Relaxed structures from a DFT study of these cases:
- the reaction ZrCl* + 3 F* → ZrF3Cl(g) at the added Zr atom (originally bonded to 6 F) on β-ZrF4(100) with one added ZrF4 unit
- the reaction Zr* + F* + HCl(g) → ZrCl* + HF(g) at the added Zr atom (originally bonded to 6 F) on β-ZrF4(100) with one added ZrF4 unit
- the reaction Zr* + 4 F* → ZrF4(g) at the added Zr atom (originally bonded to 6 F) on β-ZrF4(100) with one added ZrF4 unit
- the added Zr atom (originally bonded to 6 F) carrying 1 Cl (the surface has 1 F fewer) on β-ZrF4(100) with one added ZrF4 unit
- the reaction Zr* + 4 F* + SiCl4(g) → ZrF3Cl(g) + SiFCl3(g) at the added Zr atom (originally bonded to 6 F) on β-ZrF4(100) with one added ZrF4 unit
- the reaction Zr* + F* + SiCl4(g) → ZrCl* + SiFCl3(g) at the added Zr atom (originally bonded to 6 F) on β-ZrF4(100) with one added ZrF4 unit
- the etch reaction ZrF4(s) + HCl(g) → ZrF3Cl(g) + HF(g) of bulk ZrF4 (C2/c)
- the reaction Zr* + 4 F* + HCl(g) → ZrF3Cl(g) + HF(g) at the added Zr atom (originally bonded to 6 F) on β-ZrF4(100) with one added ZrF4 unit

They can include metastable forms and reference structures, such as a clean host or a free molecule. Learned potentials proposed many of the starting structures, and made any amorphous part.

A slab (128 F and 32 Zr atoms), relaxed in r2SCAN+rVV10 with the first 54 atoms held:
160
Lattice="12.5928 0 0 3.1541 12.1914 0 0 0 35" pbc="T T F"
F 8.293 0.229 6.013
F 3.203 1.425 6
F 3.574 6.325 6.014
F 11.076 7.521 6
F 10.513 4.226 6.604
F 6.764 6.041 6.618
F 5.794 10.322 6.604
F 14.638 12.137 6.617
F 1.495 4.386 6.896
F 9.369 10.482 6.896
F 5.878 0.895 7.079
F 13.751 6.991 7.079
F 4.005 3.724 7.285
F 11.879 9.819 7.285
Zr 4.113 1.719 7.613
Zr 2.83 5.574 7.57
Zr 11.987 7.815 7.613
Zr 10.704 11.67 7.57
F 10.845 2.102 8.087
F 6.126 8.197 8.088
F 8.74 5.354 8.188
F 4.021 11.45 8.188
F 11.486 5.972 8.32
F 6.767 12.068 8.32
F 4.787 5.819 8.4
F 12.66 11.915 8.4
Zr 11.532 0.152 8.48
Zr 10.416 4.125 8.471
Zr 6.812 6.248 8.48
Zr 5.697 10.221 8.471
F 7.436 0.999 9.049
F 2.662 2.151 9
F 2.717 7.094 9.049
F 10.536 8.247 9.001
F 0.376 1.393 9.327
F 5.309 2.244 9.284
F 8.855 3.015 9.265
F 12.305 3.808 9.312
F 6.688 4.335 9.289
F 8.249 7.488 9.327
F 13.182 8.34 9.285
F 4.135 9.111 9.265
F 7.586 9.904 9.312
F 14.561 10.431 9.289
F 2.225 4.56 9.396
F 10.1 10.656 9.396
F 10.72 0.757 10.428
Zr 7.088 2.545 10.386
Zr 1.327 2.974 10.4
F 10.132 5.055 10.414
F 6.001 6.853 10.428
Zr 2.369 8.641 10.386
Zr 9.201 9.069 10.4
F 5.413 11.15 10.414
F 6.207 0.953 11.438
F 1.831 1.192 11.447
F 14.08 7.049 11.438
F 9.704 7.288 11.448
F 8.64 1.644 11.491
F 3.09 3.34 11.5
F 8.029 4.055 11.461
F 13.39 4.644 11.537
F 3.92 7.74 11.491
F 10.964 9.436 11.499
F 3.31 10.151 11.46
F 8.671 10.739 11.538
F 12.281 2.461 11.565
F 5.624 3.476 11.557
F 7.561 8.556 11.564
F 13.497 9.571 11.557
Zr 9.381 5.39 12.344
Zr 4.662 11.486 12.344
F 12.212 0.098 12.364
Zr 10.607 1.465 12.367
F 10.291 3.488 12.389
F 7.492 6.193 12.365
Zr 5.888 7.561 12.367
F 5.571 9.583 12.39
F 5.088 5.687 12.747
F 12.963 11.783 12.748
F 11.388 5.684 12.773
F 6.668 11.78 12.772
F 2.688 5.174 13.132
F 10.562 11.271 13.13
F 4.607 1.789 13.155
Zr 4.303 3.818 13.178
Zr 13.402 5.988 13.154
F 12.48 7.884 13.158
Zr 12.176 9.914 13.177
Zr 8.682 12.084 13.154
F 1.508 0.661 13.963
F 6.911 1.262 13.958
F 9.302 1.791 13.983
F 13.083 4.036 14.028
F 8.616 4.337 14.022
F 9.381 6.756 13.963
F 2.193 7.359 13.955
F 4.584 7.886 13.984
F 8.363 10.136 14.03
F 3.897 10.432 14.022
F 11.804 1.856 14.083
F 2.673 2.843 14.064
F 6.221 3.655 14.072
F 7.086 7.953 14.082
F 10.543 8.941 14.06
F 14.094 9.752 14.071
F 4.87 0.181 15.092
Zr 0.973 2.311 15.136
Zr 7.818 2.722 15.122
F 4.167 4.63 15.107
F 12.749 6.272 15.093
Zr 8.847 8.407 15.135
Zr 3.099 8.817 15.12
F 12.039 10.724 15.107
F 9.579 3.191 16.127
F 4.859 9.288 16.126
F 0.235 0.663 16.235
F 8.221 0.949 16.209
F 2.604 1.476 16.234
F 6.049 2.198 16.193
F 8.111 6.761 16.236
F 3.501 7.045 16.208
F 10.482 7.572 16.229
F 13.922 8.293 16.191
F 1.87 3.905 16.255
F 9.744 9.998 16.256
F 12.156 3.034 16.472
F 7.356 4.223 16.517
F 7.435 9.132 16.47
F 15.23 10.318 16.516
Zr 4.489 1.117 17.041
Zr 3.336 5.137 17.05
Zr 12.363 7.212 17.041
F 11.438 5.359 17.117
Zr 11.21 11.232 17.05
F 6.719 11.455 17.119
F 5.392 5.713 17.201
F 13.265 11.81 17.198
F 4.106 3.207 17.332
F 11.98 9.303 17.334
F 14.078 6.061 17.435
F 9.358 12.155 17.432
Zr 7.302 5.734 17.908
Zr 15.174 11.828 17.908
Zr 10.715 3.527 17.951
Zr 5.994 9.622 17.95
F 9.217 5.126 18.236
F 4.497 11.223 18.237
F 11.668 1.55 18.445
F 6.948 7.648 18.441
F 9.233 2.531 18.633
F 4.512 8.627 18.629
F 4.276 1.121 18.903
F 3.458 5.205 18.918
F 12.147 7.216 18.903
F 11.333 11.304 18.918
F 11.641 4.061 19.499
F 6.787 4.925 19.519
F 6.919 10.151 19.501
F 14.655 10.998 19.507

A slab (128 F and 32 Zr atoms), relaxed in r2SCAN+rVV10 with the first 54 atoms held:
160
Lattice="12.5928 0 0 3.1541 12.1914 0 0 0 35" pbc="T T F"
F 8.293 0.229 6.013
F 3.203 1.425 6
F 3.574 6.325 6.014
F 11.076 7.521 6
F 10.513 4.226 6.604
F 6.764 6.041 6.618
F 5.794 10.322 6.604
F 14.638 12.137 6.617
F 1.495 4.386 6.896
F 9.369 10.482 6.896
F 5.878 0.895 7.079
F 13.751 6.991 7.079
F 4.005 3.724 7.285
F 11.879 9.819 7.285
Zr 4.113 1.719 7.613
Zr 2.83 5.574 7.57
Zr 11.987 7.815 7.613
Zr 10.704 11.67 7.57
F 10.845 2.102 8.087
F 6.126 8.197 8.088
F 8.74 5.354 8.188
F 4.021 11.45 8.188
F 11.486 5.972 8.32
F 6.767 12.068 8.32
F 4.787 5.819 8.4
F 12.66 11.915 8.4
Zr 11.532 0.152 8.48
Zr 10.416 4.125 8.471
Zr 6.812 6.248 8.48
Zr 5.697 10.221 8.471
F 7.436 0.999 9.049
F 2.662 2.151 9
F 2.717 7.094 9.049
F 10.536 8.247 9.001
F 0.376 1.393 9.327
F 5.309 2.244 9.284
F 8.855 3.015 9.265
F 12.305 3.808 9.312
F 6.688 4.335 9.289
F 8.249 7.488 9.327
F 13.182 8.34 9.285
F 4.135 9.111 9.265
F 7.586 9.904 9.312
F 14.561 10.431 9.289
F 2.225 4.56 9.396
F 10.1 10.656 9.396
F 10.72 0.757 10.428
Zr 7.088 2.545 10.386
Zr 1.327 2.974 10.4
F 10.132 5.055 10.414
F 6.001 6.853 10.428
Zr 2.369 8.641 10.386
Zr 9.201 9.069 10.4
F 5.413 11.15 10.414
F 14.084 7.045 11.435
F 9.702 7.291 11.436
F 6.202 0.961 11.451
F 1.838 1.188 11.454
F 8.64 1.644 11.483
F 3.098 3.343 11.478
F 8.025 4.059 11.46
F 13.387 4.635 11.541
F 3.919 7.743 11.503
F 7.554 8.557 11.544
F 10.963 9.439 11.501
F 13.491 9.576 11.54
F 3.307 10.149 11.473
F 12.293 2.451 11.578
F 5.622 3.478 11.552
F 8.681 10.737 11.555
Zr 9.38 5.39 12.333
Zr 4.668 11.487 12.35
F 12.217 0.092 12.378
Zr 10.608 1.466 12.374
F 10.298 3.486 12.37
F 7.489 6.198 12.38
Zr 5.888 7.563 12.366
F 5.567 9.585 12.377
F 12.97 11.781 12.742
F 5.078 5.697 12.76
F 11.387 5.683 12.751
F 6.675 11.776 12.797
F 2.68 5.171 13.128
F 12.486 7.884 13.138
F 10.576 11.285 13.138
F 4.599 1.791 13.181
Zr 4.3 3.815 13.167
Zr 13.39 5.978 13.153
Zr 12.178 9.916 13.163
Zr 8.696 12.095 13.174
F 9.406 6.777 13.929
F 2.193 7.345 13.946
F 1.502 0.634 13.984
F 6.897 1.282 13.985
F 9.295 1.799 13.963
F 2.612 2.836 13.985
F 8.655 4.355 14.018
F 4.601 7.903 14.015
F 7.097 8.033 14.035
F 14.107 9.739 14.033
F 11.811 1.837 14.113
F 6.238 3.674 14.054
F 13.056 4.048 14.059
F 10.569 8.942 14.069
F 8.393 10.159 14.055
F 3.934 10.407 14.058
F 4.892 0.195 15.132
Zr 0.987 2.31 15.145
Zr 7.834 2.772 15.145
F 4.14 4.537 15.098
F 12.713 6.292 15.079
Zr 8.867 8.391 15.121
Zr 3.065 8.798 15.098
F 12.07 10.727 15.101
F 9.635 3.134 16.101
F 7.964 6.779 16.058
F 8.189 0.946 16.188
F 2.695 1.484 16.169
F 6.057 2.273 16.234
F 3.504 7.024 16.191
F 10.443 7.54 16.242
F 13.923 8.281 16.19
F 9.752 10.002 16.244
F 0.359 0.633 16.316
F 1.902 3.868 16.26
F 4.745 9.225 16.309
F 15.168 10.362 16.425
F 12.176 2.995 16.513
F 7.461 4.269 16.499
F 7.468 9.17 16.495
Zr 4.533 1.176 17.05
Zr 11.209 11.232 17.029
Zr 3.382 5.132 17.06
F 5.412 5.554 17.107
Zr 12.348 7.188 17.054
F 6.713 11.476 17.144
F 11.426 5.353 17.168
F 13.262 11.874 17.18
F 11.977 9.296 17.3
F 4.084 3.194 17.448
F 14.079 6.038 17.381
F 9.358 12.16 17.442
Zr 7.357 5.896 17.934
Zr 6.067 9.688 17.872
Zr 15.136 11.798 17.892
Zr 10.696 3.469 17.973
F 5.966 7.71 18.186
F 9.164 4.866 18.254
F 4.412 10.909 18.307
F 11.798 1.479 18.516
F 9.344 2.259 18.578
F 8.428 7.364 18.566
F 4.264 1.058 18.907
F 3.472 5.347 18.92
F 12.263 7.244 18.921
F 11.351 11.287 18.895
F 14.595 10.852 19.423
F 11.64 3.979 19.52
F 6.68 5.115 19.507
F 6.748 9.984 19.589
